Relaxed structures from a DFT study of one Mo atom on free-standing monolayer 1H-MoS2 with two S vacancies, one in each face and as close as they can be, at 4% biaxial tension

They can include metastable forms and reference structures, such as a clean host or a free molecule. Learned potentials proposed many of the starting structures, and made any amorphous part.

A slab (Mo28S52), relaxed in r2SCAN+rVV10:
80
Lattice="14.8468 8.5718 0 -14.8468 8.5718 0 0 0 17" pbc="T T F"
S -4.955 2.86 6.986
S -1.633 2.896 6.961
S 1.631 2.894 6.963
S 4.953 2.86 6.987
S -9.877 5.702 6.999
S -6.598 5.717 6.989
S -3.308 5.734 6.984
S -0.001 5.739 6.999
S 3.305 5.733 6.984
S 6.596 5.717 6.989
S 9.875 5.702 6.999
S -11.524 8.537 6.963
S 11.523 8.538 6.963
S -8.229 8.569 6.985
S -4.95 8.572 6.989
S -1.654 8.573 6.99
S 1.651 8.572 6.99
S 4.948 8.572 6.988
S 8.227 8.569 6.984
S -6.599 11.426 6.99
S -3.314 11.413 6.985
S -0.001 11.423 6.987
S 3.311 11.413 6.985
S 6.596 11.426 6.989
S -1.695 14.281 6.961
S 1.693 14.281 6.962
Mo -1.777 1.027 8.515
Mo 1.775 1.024 8.517
Mo -6.603 3.811 8.506
Mo -3.311 3.836 8.495
Mo -0.001 3.844 8.51
Mo 3.308 3.836 8.495
Mo 6.601 3.812 8.507
Mo 11.517 6.65 8.511
Mo -11.518 6.65 8.511
Mo -8.238 6.667 8.513
Mo -4.952 6.673 8.51
Mo -1.656 6.677 8.513
Mo 1.654 6.677 8.513
Mo 4.95 6.673 8.509
Mo 8.236 6.667 8.513
Mo -9.872 9.52 8.496
Mo -6.594 9.523 8.51
Mo -3.305 9.519 8.51
Mo -0.001 9.521 8.507
Mo 3.302 9.519 8.51
Mo 6.591 9.523 8.509
Mo 9.869 9.521 8.495
Mo -4.956 12.372 8.514
Mo -1.669 12.36 8.496
Mo 1.666 12.36 8.496
Mo 4.953 12.372 8.513
Mo -0.001 15.089 8.512
Mo -0.002 17.138 9.843
S -4.957 2.861 10.012
S -1.655 2.885 10.037
S 1.652 2.884 10.037
S 4.954 2.861 10.013
S -9.88 5.704 10.033
S -6.596 5.713 10.029
S -3.308 5.723 10.029
S -0.001 5.736 10.033
S 3.306 5.723 10.029
S 6.593 5.713 10.029
S 9.878 5.704 10.033
S -11.523 8.561 10.039
S -8.238 8.574 10.03
S -4.95 8.571 10.032
S -1.651 8.576 10.03
S 1.649 8.576 10.029
S 4.948 8.572 10.031
S 8.236 8.575 10.029
S 11.522 8.562 10.038
S -6.603 11.426 10.03
S -3.304 11.418 10.03
S -0.001 11.422 10.013
S 3.302 11.418 10.029
S 6.601 11.426 10.029
S -1.673 14.27 10.037
S 1.67 14.271 10.037

A slab (Mo28S52, net moment 2 μB), relaxed in r2SCAN+rVV10:
80
Lattice="14.8468 8.5718 0 -14.8468 8.5718 0 0 0 17" pbc="T T F"
S -11.378 8.467 6.893
S 11.375 8.465 6.889
S -1.665 2.833 7.023
S 1.664 2.832 7.026
S -6.573 5.708 7.026
S -3.289 5.694 7.047
S 3.287 5.693 7.048
S 6.569 5.707 7.026
S -8.153 8.546 7.001
S 8.15 8.546 6.999
S -4.896 8.566 7.04
S 4.893 8.566 7.039
S -9.87 11.429 7.012
S -6.573 11.42 7.029
S 6.57 11.421 7.027
S 9.868 11.43 7.009
S -4.977 14.259 7.032
S 4.974 14.261 7.033
S -0.001 5.673 7.07
S -1.631 8.562 7.062
S 1.629 8.563 7.062
S -3.266 11.451 7.054
S -0.001 11.47 7.067
S 3.263 11.453 7.054
S -1.608 14.406 7.087
S 1.605 14.407 7.089
Mo -12.922 9.45 8.443
Mo 12.918 9.45 8.437
Mo -3.324 3.774 8.547
Mo 3.322 3.774 8.549
Mo -11.49 6.689 8.547
Mo -8.211 6.655 8.541
Mo 8.208 6.655 8.54
Mo 11.488 6.688 8.545
Mo -9.801 9.496 8.492
Mo -6.552 9.512 8.546
Mo 6.55 9.512 8.544
Mo 9.798 9.496 8.488
Mo -8.235 12.373 8.54
Mo 8.233 12.373 8.539
Mo 0 3.755 8.582
Mo -1.644 6.639 8.579
Mo 1.642 6.639 8.579
Mo -4.928 6.654 8.56
Mo 4.925 6.654 8.56
Mo -3.272 9.531 8.572
Mo -0.001 9.537 8.581
Mo 3.27 9.532 8.571
Mo -4.945 12.376 8.557
Mo -1.64 12.438 8.574
Mo 1.637 12.438 8.575
Mo 4.942 12.376 8.557
Mo -0.003 15.382 8.654
Mo -0.004 0.619 9.839
S -11.43 8.568 10.048
S 11.428 8.568 10.044
S -9.859 11.394 10.04
S 9.857 11.393 10.037
S -1.644 2.718 10.071
S 1.643 2.721 10.074
S -9.865 5.709 10.069
S -6.585 5.699 10.067
S -3.3 5.673 10.081
S -0.001 5.668 10.093
S 3.298 5.674 10.082
S 6.582 5.7 10.067
S 9.863 5.709 10.068
S -8.194 8.559 10.054
S -4.919 8.565 10.079
S -1.64 8.564 10.094
S 1.638 8.564 10.094
S 4.917 8.567 10.078
S 8.192 8.559 10.052
S -6.588 11.419 10.066
S 6.586 11.419 10.064
S -3.283 11.455 10.084
S -0.001 11.471 10.087
S 3.28 11.455 10.084
S -1.641 14.394 10.111
S 1.637 14.394 10.111
